Relaxed structures: In0.25Ga0.75As0.3125Sb0.6875/InP on InP(001)

Each layer is strained to the substrate's lattice, and an alloy is one quasirandom cell.

A superlattice of the two layers (As6Ga17In31P24Sb18), relaxed in r2SCAN:
96
Lattice="8.3226 0 0 0 8.3226 0 0 0 36.402" pbc="T T T"
In 8.287 0.008 0.747
Ga 0.036 4.158 0.675
Ga 4.147 4.155 0.717
Ga 4.18 0.005 0.763
As 6.144 0.005 2.197
Sb 6.267 4.153 2.203
Sb 2.076 4.144 2.323
Sb 2.155 0.021 2.418
In 6.233 1.971 3.881
Ga 2.078 6.218 3.892
In 6.249 6.347 3.858
Ga 2.098 2.109 3.968
Sb 4.068 6.272 5.52
Sb 0.077 2.04 5.602
Sb 4.096 2.053 5.618
Sb 0.101 6.277 5.562
Ga 0.045 4.174 7.099
Ga 4.148 4.208 7.052
Ga 0.164 8.303 7.215
Ga 4.037 8.274 7.176
Sb 6.227 4.266 8.577
Sb 6.244 8.224 8.592
Sb 2.129 4.166 8.676
As 2.121 8.289 8.712
Ga 2.192 1.975 10.121
In 6.123 2.091 10.225
Ga 2.106 6.316 10.197
Ga 6.227 6.238 10.275
As 0.031 6.215 11.566
As 4.132 6.273 11.648
As 4.023 2.038 11.745
Sb 0.125 2.131 11.668
Ga 4.069 4.183 13.011
Ga 0.105 4.301 13.075
Ga 4.14 8.29 13.131
In 8.283 8.211 13.243
Sb 6.233 4.181 14.452
As 6.086 8.298 14.597
Sb 2.105 4.223 14.758
Sb 2.176 8.29 14.873
In 6.214 2.03 16.178
In 6.18 6.285 16.227
Ga 2.091 2.122 16.336
Ga 2.134 6.224 16.434
Sb 0.035 2.07 17.903
Sb 4.111 2.101 17.949
Sb 0.027 6.255 17.925
Sb 4.131 6.23 18.042
In 0.017 0.007 19.73
In 8.311 4.156 19.708
In 4.137 0.032 19.762
In 4.159 4.135 19.793
P 2.067 0.01 21.23
P 6.247 0.013 21.186
P 2.052 4.154 21.21
P 6.257 4.153 21.211
In 2.065 2.088 22.692
In 6.248 2.076 22.68
In 2.071 6.237 22.675
In 6.242 6.25 22.659
P 4.16 2.083 24.133
P 4.161 6.241 24.125
P 8.314 6.242 24.134
P 8.314 2.082 24.153
In 4.16 4.164 25.597
In 8.316 4.167 25.604
In 4.158 8.321 25.592
In 8.318 8.319 25.599
P 2.078 4.163 27.06
P 6.237 4.163 27.063
P 2.076 8.321 27.053
P 6.238 8.321 27.055
In 2.073 2.077 28.518
In 6.244 2.078 28.517
In 2.075 6.246 28.521
In 6.242 6.245 28.521
P 4.16 2.069 29.967
P 8.319 2.079 29.988
P 8.319 6.244 29.988
P 4.159 6.253 29.973
In 4.169 0.001 31.448
In 4.158 4.159 31.405
In 0 4.163 31.452
In 8.315 8.322 31.456
P 2.084 -0.001 32.903
P 2.103 4.161 32.886
P 6.216 4.163 32.881
P 6.238 8.322 32.93
In 2.106 2.085 34.352
In 6.219 2.104 34.365
In 2.109 6.237 34.354
In 6.216 6.22 34.372
P 0.008 2.174 35.776
P 0.011 6.153 35.786
P 4.156 2.07 35.874
P 4.153 6.251 35.885
